Relaxed structures from a DFT study of Al on Si's site next to C on Si's site in Si (Fd-3m)

They can include metastable forms and reference structures, such as a clean host or a free molecule. Learned potentials proposed many of the starting structures, and made any amorphous part.

A periodic cell (AlCSi254, charge -1), relaxed in HSE06:
256
Lattice="-10.8781 10.8781 10.8781 10.8781 -10.8781 10.8781 10.8781 10.8781 -10.8781" pbc="T T T"
Si 9.54 9.521 -9.516
Si 8.169 10.875 -8.162
Si 10.879 8.15 -8.135
Si 6.804 9.517 -6.8
Si 5.436 5.417 -5.418
Si 10.873 5.437 -5.434
Si 8.161 8.153 -5.438
Si 13.573 8.15 -5.441
Si 5.442 10.877 -5.44
Si 9.514 4.075 -4.076
Si 14.957 4.114 -4.112
Si 6.799 6.793 -4.076
Si 12.242 6.787 -4.071
Si 4.08 9.518 -4.08
Si 9.537 9.522 -4.098
Si 6.804 12.238 -4.083
Si 4.079 14.981 -4.056
Si 4.079 4.046 -4.045
Si 5.425 2.661 -2.66
Si 10.867 2.713 -2.712
Si 16.314 2.741 -2.742
Si 8.15 5.426 -2.712
Si 13.593 5.43 -2.713
Si 5.438 8.156 -2.718
Si 10.877 8.153 -2.723
Si 2.718 10.879 -2.72
Si 8.168 10.874 -2.73
Si 5.442 13.597 -2.721
Si 2.729 16.356 -2.681
Si 9.502 1.353 -1.351
Si 14.959 1.371 -1.371
Si 12.233 4.07 -1.355
Si 4.078 6.795 -1.359
Si 9.514 6.793 -1.36
Si 6.803 9.519 -1.364
Si 4.079 12.24 -1.359
Si 1.367 14.973 -1.351
Si 4.068 1.279 -1.27
Si 6.788 4.063 -1.35
Si 10.872 -0.004 0.003
Si 16.318 0.006 -0.005
Si 2.695 2.719 -0.009
Si 8.099 2.661 0.014
Si 13.596 2.715 0.003
Si 5.431 5.429 0.008
Si 10.857 5.417 0.003
Si 2.714 8.157 -0.005
Si 8.156 8.156 0
Si 13.592 8.154 -0.002
Si 0.004 10.879 0.003
Si 5.439 10.877 -0.001
Si 2.723 13.604 0.003
Si 0.058 16.377 0.014
Si 1.406 1.314 1.342
Si 9.504 -1.36 1.359
Si 14.959 -1.358 1.361
Si 6.709 1.279 1.371
Si 12.235 1.358 1.362
Si 17.682 1.359 1.359
Si 9.484 4.046 1.36
Si -1.341 4.06 1.363
Si 4.077 4.057 1.362
Si 14.958 4.079 1.359
Si 1.36 6.794 1.359
Si 6.797 6.795 1.36
Si 12.227 6.788 1.358
Si -1.36 9.518 1.359
Si 4.077 9.517 1.361
Si 9.518 9.518 1.359
Si 1.362 12.241 1.362
Si 6.797 12.24 1.36
Si -1.327 14.992 1.36
Si 4.079 14.971 1.359
Si 1.44 17.767 1.371
Al 2.955 -0.236 2.483
Si 10.871 -2.716 2.715
Si 16.318 -2.724 2.725
Si 8.145 0.003 2.722
Si 13.598 0.004 2.724
Si 0.038 2.681 2.698
Si 5.447 2.718 2.743
Si 10.873 2.719 2.723
Si 16.32 2.719 2.719
Si -2.71 5.429 2.715
Si 2.722 5.429 2.716
Si 8.167 5.446 2.724
Si 13.596 5.439 2.72
Si 0.001 8.156 2.718
Si 5.444 8.157 2.725
Si 10.882 8.162 2.721
Si -2.72 10.879 2.72
Si 2.715 10.878 2.724
Si 8.158 10.879 2.72
Si 0.001 13.602 2.723
Si 5.435 13.604 2.715
Si 2.716 16.33 2.722
Si 4.068 -3.99 3.998
Si 1.406 -1.377 4.033
Si 6.709 -1.349 3.998
Si 4.096 1.313 4.033
Si 9.502 -4.07 4.072
Si 14.959 -4.09 4.09
Si 12.235 -1.357 4.077
Si -1.34 1.353 4.072
Si 9.512 1.361 4.08
Si 14.958 1.368 4.087
Si -4.074 4.076 4.079
Si 1.367 4.059 4.072
Si 6.811 4.088 4.075
Si 12.236 4.083 4.083
Si -1.356 6.793 4.079
Si 4.08 6.794 4.078
Si 9.528 6.804 4.083
Si -4.081 9.518 4.081
Si 1.351 9.518 4.087
Si 6.81 9.516 4.09
Si -1.364 12.24 4.083
Si 4.076 12.241 4.077
Si -4.085 14.948 4.083
Si 1.359 14.963 4.08
Si -1.369 17.665 4.075
Si 5.425 -5.379 5.381
Si 10.867 -5.431 5.432
Si 8.099 -2.706 5.381
Si 13.596 -2.716 5.435
Si 0.038 -0.022 5.401
Si 5.447 0.024 5.438
Si 10.873 0.003 5.438
Si -2.708 2.711 5.43
Si 2.741 2.681 5.401
Si 8.16 2.725 5.444
Si -5.436 5.437 5.438
Si 0.008 5.427 5.43
Si 5.444 5.436 5.44
Si 10.885 5.447 5.45
Si -2.718 8.156 5.438
Si 2.72 8.156 5.438
Si -5.443 10.874 5.445
Si 5.436 10.879 5.435
Si -2.728 13.591 5.45
Si 2.716 13.602 5.438
Si 13.599 2.734 5.453
Si 8.18 8.162 5.46
Si -0.015 10.877 5.453
Si 9.514 -6.795 6.794
Si 6.788 -4.069 6.782
Si 12.233 -4.074 6.789
Si 4.077 -1.357 6.776
Si 9.484 -1.36 6.766
Si 1.367 1.353 6.778
Si 6.811 1.356 6.808
Si 12.236 1.364 6.802
Si -1.355 4.074 6.794
Si 4.076 4.061 6.78
Si 9.522 4.083 6.802
Si -4.077 6.796 6.797
Si 1.36 6.793 6.795
Si 6.804 6.799 6.803
Si 12.245 6.808 6.814
Si -6.799 9.518 6.812
Si -1.383 9.518 6.822
Si 4.079 9.518 6.798
Si 9.551 9.519 6.833
Si -4.089 12.231 6.814
Si 1.355 12.24 6.802
Si 6.793 12.242 6.789
Si 8.15 -5.431 8.146
Si 13.593 -5.433 8.15
Si 5.43 -2.711 8.148
Si 10.857 -2.717 8.136
Si 2.722 -0.003 8.148
Si 0.008 2.711 8.146
Si 2.724 5.429 8.148
Si 8.152 10.883 8.15
Si 10.873 -8.154 8.156
Si 8.167 0.005 8.165
Si 5.444 2.721 8.155
Si 10.885 2.731 8.166
Si -2.715 5.434 8.153
Si 8.171 5.447 8.167
Si -5.432 8.151 8.163
Si 0 8.156 8.157
Si 5.441 8.159 8.16
Si 10.936 8.173 8.218
Si -8.162 10.881 8.171
Si -2.759 10.869 8.198
Si 2.718 10.879 8.158
Si 6.799 -6.795 9.512
Si 12.242 -6.79 9.506
Si 4.078 -4.078 9.514
Si 9.514 -4.079 9.512
Si 1.36 -1.361 9.513
Si 6.797 -1.359 9.514
Si 12.227 -1.362 9.507
Si -1.356 1.36 9.513
Si 4.08 1.359 9.513
Si 9.528 1.364 9.523
Si -4.077 4.078 9.515
Si 1.36 4.076 9.513
Si 6.804 4.083 9.518
Si -1.358 6.796 9.515
Si 4.078 6.795 9.514
Si 9.535 6.809 9.529
Si 1.358 9.519 9.519
Si 6.802 9.519 9.519
Si 9.509 12.234 9.506
Si -6.794 6.855 9.574
Si -9.438 9.53 9.608
Si -4.136 9.513 9.574
Si 10.879 -10.854 10.87
Si 8.161 -8.157 10.873
Si 5.438 -5.437 10.875
Si 10.877 -5.442 10.873
Si 8.156 -2.719 10.875
Si 0.001 -0.001 10.875
Si 5.444 0.006 10.876
Si -2.718 2.719 10.875
Si 2.72 2.719 10.875
Si 8.18 2.741 10.881
Si -5.432 5.444 10.87
Si 0 5.437 10.875
Si 5.442 5.441 10.878
Si -2.724 8.151 10.87
Si 2.72 8.158 10.877
Si 8.169 8.167 10.886
Si -7.924 8.343 11.062
Si -5.624 10.644 11.062
Si 6.803 -4.084 12.238
Si 4.077 -1.358 12.236
Si 1.351 1.368 12.237
Si 6.809 1.371 12.236
Si -1.383 4.102 12.237
Si 4.079 4.079 12.237
Si 1.358 6.8 12.238
Si 6.802 6.8 12.238
Si -4.135 6.855 12.232
C -6.716 9.435 12.155
Si -5.623 8.343 13.363
Si 5.439 -2.72 13.597
Si 2.715 0.004 13.597
Si -0.014 2.734 13.596
Si 5.436 2.715 13.599
Si 2.718 5.439 13.598
Si 8.152 5.43 13.602
Si -2.759 5.478 13.588
Si 4.079 -4.078 14.959
Si 1.362 -1.357 14.96
Si -1.364 1.364 14.959
Si 4.076 1.358 14.96
Si -4.089 4.095 14.95
Si 1.355 4.083 14.959
Si 2.723 -2.716 16.323
Si 0 0.003 16.322
Si -2.728 2.731 16.31
Si 2.716 2.719 16.322
Si 1.359 1.361 17.682

A periodic cell (AlCSi254, charge -1), relaxed in DD-r2SCAN (8.5% exact exchange):
256
Lattice="-10.8755 10.8755 10.8755 10.8755 -10.8755 10.8755 10.8755 10.8755 -10.8755" pbc="T T T"
Si 9.537 9.518 -9.514
Si 8.166 10.872 -8.16
Si 10.876 8.148 -8.133
Si 6.802 9.515 -6.798
Si 5.434 5.416 -5.417
Si 10.87 5.435 -5.433
Si 13.57 8.148 -5.439
Si 8.159 8.151 -5.437
Si 5.44 10.874 -5.438
Si 9.512 4.074 -4.075
Si 14.953 4.111 -4.111
Si 6.797 6.791 -4.074
Si 12.238 6.785 -4.069
Si 4.078 9.516 -4.079
Si 9.534 9.519 -4.097
Si 6.802 12.235 -4.082
Si 4.078 14.976 -4.056
Si 4.077 4.046 -4.045
Si 5.424 2.661 -2.66
Si 10.864 2.712 -2.711
Si 16.31 2.739 -2.74
Si 8.148 5.425 -2.711
Si 13.589 5.429 -2.713
Si 5.436 8.154 -2.717
Si 10.874 8.151 -2.722
Si 2.717 10.876 -2.719
Si 8.166 10.871 -2.728
Si 5.44 13.594 -2.72
Si 2.727 16.351 -2.68
Si 9.5 1.352 -1.351
Si 14.955 1.37 -1.37
Si 12.23 4.068 -1.354
Si 4.077 6.793 -1.358
Si 9.511 6.791 -1.359
Si 6.801 9.516 -1.364
Si 4.078 12.236 -1.358
Si 1.366 14.969 -1.351
Si 4.067 1.279 -1.271
Si 6.786 4.061 -1.349
Si 10.869 -0.004 0.004
Si 16.314 0.005 -0.005
Si 2.695 2.717 -0.008
Si 8.097 2.661 0.013
Si 13.593 2.714 0.003
Si 5.429 5.427 0.008
Si 10.854 5.416 0.003
Si 2.713 8.155 -0.005
Si 8.154 8.154 0.001
Si 13.588 8.152 -0.002
Si 0.003 10.876 0.003
Si 5.438 10.874 -0.001
Si 2.722 13.6 0.004
Si 0.057 16.371 0.014
Si 1.404 1.314 1.342
Si 9.502 -1.36 1.359
Si 14.955 -1.358 1.361
Si 6.708 1.279 1.371
Si 12.231 1.357 1.362
Si 17.677 1.358 1.359
Si 9.482 4.046 1.36
Si -1.342 4.06 1.363
Si 4.075 4.056 1.362
Si 14.954 4.078 1.359
Si 1.36 6.791 1.359
Si 6.796 6.793 1.36
Si 12.224 6.786 1.358
Si -1.36 9.515 1.36
Si 4.076 9.514 1.361
Si 9.516 9.516 1.359
Si 1.361 12.237 1.362
Si 6.796 12.236 1.36
Si -1.328 14.987 1.36
Si 4.078 14.967 1.359
Si 1.438 17.76 1.371
Al 2.951 -0.233 2.487
Si 10.869 -2.716 2.715
Si 16.314 -2.724 2.724
Si 8.143 0.002 2.722
Si 13.594 0.004 2.723
Si 0.037 2.681 2.698
Si 5.445 2.717 2.743
Si 10.87 2.718 2.722
Si 16.316 2.718 2.718
Si -2.71 5.428 2.715
Si 2.721 5.427 2.716
Si 8.165 5.444 2.723
Si 13.593 5.437 2.72
Si 0 8.153 2.718
Si 5.442 8.155 2.724
Si 10.879 8.159 2.72
Si -2.719 10.876 2.72
Si 2.714 10.874 2.723
Si 8.156 10.876 2.72
Si 0 13.599 2.722
Si 5.433 13.6 2.715
Si 2.715 16.325 2.722
Si 4.067 -3.991 3.999
Si 1.404 -1.377 4.033
Si 6.708 -1.349 3.999
Si 4.095 1.314 4.033
Si 9.5 -4.07 4.071
Si 14.955 -4.089 4.089
Si 12.231 -1.357 4.076
Si -1.34 1.352 4.071
Si 9.51 1.36 4.079
Si 14.954 1.367 4.087
Si -4.074 4.074 4.078
Si 1.366 4.058 4.071
Si 6.809 4.087 4.074
Si 12.233 4.081 4.083
Si -1.356 6.791 4.078
Si 4.079 6.792 4.078
Si 9.525 6.802 4.083
Si -4.08 9.516 4.08
Si 1.351 9.515 4.086
Si 6.807 9.514 4.089
Si -1.363 12.236 4.083
Si 4.075 12.237 4.076
Si -4.084 14.944 4.083
Si 1.358 14.959 4.079
Si -1.369 17.66 4.074
Si 5.424 -5.38 5.381
Si 10.864 -5.43 5.431
Si 8.097 -2.706 5.381
Si 13.593 -2.716 5.434
Si 0.037 -0.022 5.4
Si 5.445 0.023 5.437
Si 10.87 0.003 5.437
Si -2.708 2.71 5.429
Si 2.74 2.681 5.4
Si 8.158 2.723 5.443
Si -5.435 5.436 5.438
Si 0.008 5.425 5.429
Si 5.442 5.434 5.439
Si 10.882 5.445 5.449
Si -2.718 8.153 5.438
Si 2.719 8.153 5.437
Si -5.442 10.871 5.444
Si 5.434 10.876 5.434
Si -2.727 13.587 5.449
Si 2.715 13.598 5.437
Si 13.595 2.732 5.452
Si 8.177 8.159 5.458
Si -0.015 10.874 5.452
Si 9.512 -6.794 6.793
Si 6.786 -4.069 6.781
Si 12.23 -4.074 6.788
Si 4.075 -1.358 6.776
Si 9.482 -1.359 6.765
Si 1.366 1.352 6.777
Si 6.809 1.355 6.806
Si 12.233 1.363 6.801
Si -1.355 4.073 6.792
Si 4.074 4.06 6.779
Si 9.519 4.082 6.801
Si -4.076 6.794 6.796
Si 1.359 6.791 6.794
Si 6.802 6.797 6.801
Si 12.241 6.806 6.813
Si -6.798 9.515 6.811
Si -1.383 9.515 6.82
Si 4.078 9.515 6.797
Si 9.548 9.516 6.831
Si -4.088 12.228 6.813
Si 1.355 12.236 6.801
Si 6.791 12.239 6.788
Si 8.148 -5.43 8.144
Si 13.589 -5.432 8.148
Si 5.429 -2.711 8.147
Si 10.854 -2.716 8.135
Si 2.721 -0.003 8.147
Si 0.008 2.71 8.145
Si 2.722 5.428 8.147
Si 8.15 10.88 8.148
Si 10.87 -8.152 8.155
Si 8.164 0.004 8.163
Si 5.442 2.72 8.154
Si 10.882 2.729 8.165
Si -2.714 5.432 8.152
Si 8.168 5.445 8.165
Si -5.431 8.149 8.161
Si 0 8.153 8.155
Si 5.44 8.157 8.158
Si 10.932 8.17 8.215
Si -8.16 10.878 8.169
Si -2.758 10.866 8.195
Si 2.717 10.876 8.157
Si 6.797 -6.794 9.511
Si 12.238 -6.789 9.504
Si 4.077 -4.078 9.512
Si 9.511 -4.079 9.511
Si 1.36 -1.361 9.511
Si 6.796 -1.359 9.512
Si 12.224 -1.362 9.505
Si -1.356 1.359 9.511
Si 4.079 1.358 9.511
Si 9.525 1.363 9.521
Si -4.076 4.076 9.513
Si 1.359 4.074 9.511
Si 6.802 4.082 9.516
Si -1.359 6.794 9.513
Si 4.077 6.793 9.512
Si 9.532 6.807 9.526
Si 1.357 9.516 9.517
Si 6.8 9.516 9.517
Si 9.507 12.23 9.504
Si -6.793 6.852 9.571
Si -9.437 9.527 9.604
Si -4.134 9.511 9.571
Si 10.876 -10.852 10.867
Si 8.159 -8.156 10.87
Si 5.436 -5.437 10.873
Si 10.874 -5.441 10.87
Si 8.154 -2.719 10.873
Si 0 -0.001 10.873
Si 5.442 0.005 10.874
Si -2.718 2.718 10.873
Si 2.719 2.718 10.873
Si 8.177 2.739 10.878
Si -5.431 5.442 10.868
Si 0 5.436 10.873
Si 5.44 5.439 10.876
Si -2.724 8.149 10.868
Si 2.719 8.156 10.875
Si 8.166 8.164 10.884
Si -7.925 8.339 11.058
Si -5.621 10.643 11.058
Si 6.801 -4.083 12.236
Si 4.076 -1.358 12.233
Si 1.351 1.367 12.234
Si 6.807 1.37 12.233
Si -1.383 4.101 12.234
Si 4.078 4.078 12.234
Si 1.357 6.798 12.235
Si 6.8 6.798 12.236
Si -4.134 6.852 12.23
C -6.717 9.435 12.154
Si -5.621 8.339 13.362
Si 5.438 -2.72 13.594
Si 2.714 0.004 13.594
Si -0.015 2.732 13.593
Si 5.434 2.714 13.596
Si 2.717 5.437 13.595
Si 8.15 5.429 13.599
Si -2.758 5.476 13.585
Si -4.088 4.093 14.947
Si 4.078 -4.078 14.956
Si 1.361 -1.357 14.957
Si -1.363 1.363 14.956
Si 4.075 1.357 14.957
Si 1.355 4.081 14.956
Si 2.722 -2.716 16.32
Si 0 0.003 16.318
Si -2.727 2.729 16.307
Si 2.715 2.718 16.318
Si 1.358 1.36 17.678

A periodic cell (AlCSi254, charge -1), relaxed in r2SCAN:
256
Lattice="-10.8885 10.8885 10.8885 10.8885 -10.8885 10.8885 10.8885 10.8885 -10.8885" pbc="T T T"
Si 9.548 9.529 -9.525
Si 8.176 10.885 -8.169
Si 10.889 8.158 -8.143
Si 6.81 9.526 -6.806
Si 5.441 5.422 -5.424
Si 10.883 5.442 -5.439
Si 8.169 8.161 -5.443
Si 13.586 8.158 -5.446
Si 5.447 10.887 -5.445
Si 9.523 4.079 -4.079
Si 14.97 4.116 -4.115
Si 6.805 6.799 -4.079
Si 12.253 6.793 -4.074
Si 4.083 9.527 -4.083
Si 9.545 9.53 -4.102
Si 6.81 12.249 -4.087
Si 4.083 14.994 -4.061
Si 4.082 4.051 -4.05
Si 5.43 2.665 -2.664
Si 10.877 2.715 -2.714
Si 16.329 2.742 -2.744
Si 8.158 5.431 -2.714
Si 13.605 5.435 -2.716
Si 5.443 8.163 -2.72
Si 10.887 8.161 -2.725
Si 2.721 10.889 -2.722
Si 8.175 10.884 -2.732
Si 5.447 13.61 -2.724
Si 2.731 16.371 -2.684
Si 9.511 1.354 -1.352
Si 14.973 1.371 -1.372
Si 6.794 4.066 -1.351
Si 12.245 4.073 -1.356
Si 4.082 6.801 -1.36
Si 9.523 6.799 -1.361
Si 6.809 9.528 -1.365
Si 4.083 12.251 -1.36
Si 1.367 14.987 -1.352
Si 4.072 1.281 -1.273
Si 10.882 -0.004 0.004
Si 16.334 0.005 -0.004
Si 2.698 2.72 -0.008
Si 8.107 2.664 0.013
Si 13.609 2.717 0.003
Si 5.435 5.434 0.008
Si 10.867 5.422 0.003
Si 2.716 8.164 -0.004
Si 8.164 8.163 0.001
Si 13.604 8.161 -0.002
Si 0.004 10.889 0.003
Si 5.444 10.887 0
Si 2.725 13.616 0.004
Si 0.057 16.391 0.013
Si 1.406 1.315 1.344
Si 9.513 -1.362 1.361
Si 14.973 -1.36 1.363
Si 6.717 1.281 1.372
Si 12.246 1.358 1.364
Si 17.698 1.36 1.36
Si -1.344 4.065 1.364
Si 4.08 4.061 1.363
Si 9.493 4.051 1.362
Si 14.972 4.082 1.361
Si 1.361 6.8 1.36
Si 6.804 6.801 1.362
Si 12.238 6.794 1.359
Si -1.361 9.526 1.361
Si 4.081 9.525 1.363
Si 9.527 9.527 1.361
Si 1.363 12.252 1.364
Si 6.804 12.251 1.361
Si -1.33 15.005 1.362
Si 4.083 14.984 1.361
Si 1.44 17.781 1.372
Al 2.954 -0.233 2.49
Si 10.882 -2.719 2.719
Si 16.334 -2.727 2.728
Si 8.153 0.002 2.725
Si 13.61 0.004 2.727
Si 0.037 2.684 2.701
Si 5.452 2.72 2.746
Si 10.883 2.721 2.726
Si 16.335 2.721 2.722
Si -2.713 5.434 2.718
Si 2.724 5.434 2.719
Si 13.609 5.444 2.723
Si 8.174 5.45 2.727
Si 0 8.163 2.722
Si 5.448 8.164 2.728
Si 10.892 8.169 2.723
Si -2.723 10.889 2.723
Si 2.717 10.888 2.727
Si 8.166 10.889 2.723
Si 0 13.615 2.726
Si 5.44 13.616 2.719
Si 2.719 16.345 2.725
Si 4.072 -3.995 4.003
Si 1.406 -1.378 4.038
Si 6.716 -1.351 4.003
Si 4.1 1.315 4.038
Si 9.511 -4.075 4.076
Si 14.973 -4.094 4.094
Si 12.246 -1.359 4.081
Si -1.342 1.354 4.076
Si 9.521 1.361 4.084
Si 14.972 1.369 4.091
Si -4.078 4.079 4.083
Si 1.367 4.063 4.076
Si 6.817 4.092 4.079
Si 12.247 4.086 4.087
Si -1.358 6.799 4.083
Si 4.083 6.8 4.083
Si 9.536 6.81 4.087
Si -4.085 9.527 4.085
Si 1.352 9.526 4.091
Si 6.815 9.525 4.094
Si -1.365 12.251 4.087
Si 4.08 12.252 4.081
Si -4.089 14.962 4.087
Si 1.36 14.977 4.084
Si -1.37 17.681 4.079
Si 5.43 -5.386 5.387
Si 10.877 -5.437 5.437
Si 8.107 -2.709 5.387
Si 13.609 -2.72 5.44
Si 0.037 -0.022 5.407
Si 5.452 0.023 5.443
Si 10.883 0.003 5.443
Si -2.711 2.713 5.436
Si 2.743 2.684 5.407
Si 8.168 2.727 5.449
Si -5.442 5.442 5.444
Si 0.008 5.432 5.436
Si 5.449 5.441 5.446
Si -2.721 8.163 5.444
Si 2.722 8.163 5.444
Si 5.44 10.889 5.44
Si 2.718 13.615 5.444
Si 13.611 2.735 5.458
Si 10.895 5.451 5.455
Si 8.187 8.169 5.465
Si -5.449 10.884 5.45
Si -0.014 10.887 5.458
Si -2.731 13.603 5.455
Si 9.523 -6.802 6.801
Si 6.794 -4.073 6.789
Si 12.245 -4.078 6.796
Si 4.08 -1.359 6.784
Si 9.493 -1.361 6.773
Si 1.367 1.354 6.785
Si 6.817 1.356 6.814
Si 12.247 1.365 6.809
Si -1.357 4.078 6.8
Si 4.079 4.064 6.787
Si 9.531 4.086 6.809
Si -4.081 6.802 6.804
Si 1.36 6.799 6.802
Si 6.81 6.805 6.81
Si 12.256 6.814 6.821
Si -6.806 9.527 6.819
Si -1.384 9.526 6.828
Si 4.082 9.526 6.805
Si 9.559 9.527 6.839
Si -4.093 12.242 6.821
Si 1.356 12.251 6.809
Si 6.799 12.253 6.796
Si 10.867 -2.72 8.145
Si 10.883 -8.162 8.164
Si 8.158 -5.437 8.154
Si 13.605 -5.438 8.158
Si 5.435 -2.714 8.156
Si 2.724 -0.003 8.156
Si 8.174 0.004 8.173
Si 0.008 2.713 8.155
Si 5.449 2.723 8.163
Si 10.895 2.732 8.174
Si -2.718 5.439 8.161
Si 2.726 5.434 8.157
Si 8.178 5.452 8.174
Si -5.438 8.159 8.171
Si 0 8.163 8.165
Si 5.446 8.167 8.168
Si 10.945 8.179 8.225
Si -8.17 10.891 8.179
Si -2.761 10.879 8.205
Si 2.72 10.889 8.166
Si 8.159 10.893 8.158
Si 6.805 -6.802 9.522
Si 12.253 -6.797 9.515
Si 4.082 -4.083 9.524
Si 9.523 -4.084 9.522
Si 1.361 -1.363 9.522
Si 6.804 -1.361 9.524
Si 12.238 -1.363 9.517
Si -1.358 1.361 9.522
Si 4.083 1.36 9.522
Si 9.536 1.365 9.533
Si -4.081 4.081 9.525
Si 1.36 4.079 9.522
Si 6.81 4.087 9.527
Si -1.36 6.802 9.525
Si 4.082 6.801 9.523
Si 9.543 6.815 9.538
Si 1.359 9.527 9.529
Si 6.808 9.528 9.529
Si 9.518 12.245 9.515
Si -6.801 6.86 9.582
Si -9.449 9.538 9.615
Si -4.139 9.522 9.582
Si 10.889 -10.865 10.88
Si 8.169 -8.166 10.883
Si 5.443 -5.443 10.886
Si 10.887 -5.448 10.883
Si 8.164 -2.722 10.886
Si 0 -0.001 10.885
Si 5.448 0.005 10.887
Si -2.721 2.721 10.885
Si 2.722 2.721 10.885
Si 8.187 2.742 10.891
Si -5.438 5.448 10.881
Si 0 5.442 10.885
Si 5.446 5.445 10.889
Si -2.727 8.159 10.881
Si 2.722 8.165 10.888
Si 8.176 8.174 10.897
Si -7.935 8.348 11.071
Si -5.627 10.656 11.071
Si 4.081 -1.36 12.248
Si 1.352 1.369 12.249
Si 6.815 1.371 12.248
Si -1.384 4.105 12.249
Si 4.083 4.082 12.249
Si 1.359 6.806 12.25
Si -4.139 6.86 12.244
C -6.726 9.447 12.169
Si 6.809 -4.088 12.25
Si 6.809 6.806 12.25
Si -5.628 8.349 13.378
Si 5.444 -2.723 13.61
Si 2.717 0.004 13.61
Si -0.015 2.736 13.609
Si 5.44 2.717 13.612
Si 2.721 5.443 13.612
Si 8.159 5.435 13.615
Si -2.761 5.482 13.601
Si 4.082 -4.083 14.973
Si 1.363 -1.359 14.975
Si -1.365 1.365 14.973
Si 4.08 1.358 14.975
Si -4.093 4.098 14.965
Si 1.356 4.086 14.973
Si 2.725 -2.719 16.339
Si 0 0.003 16.337
Si -2.731 2.733 16.326
Si 2.718 2.721 16.337
Si 1.36 1.361 17.699
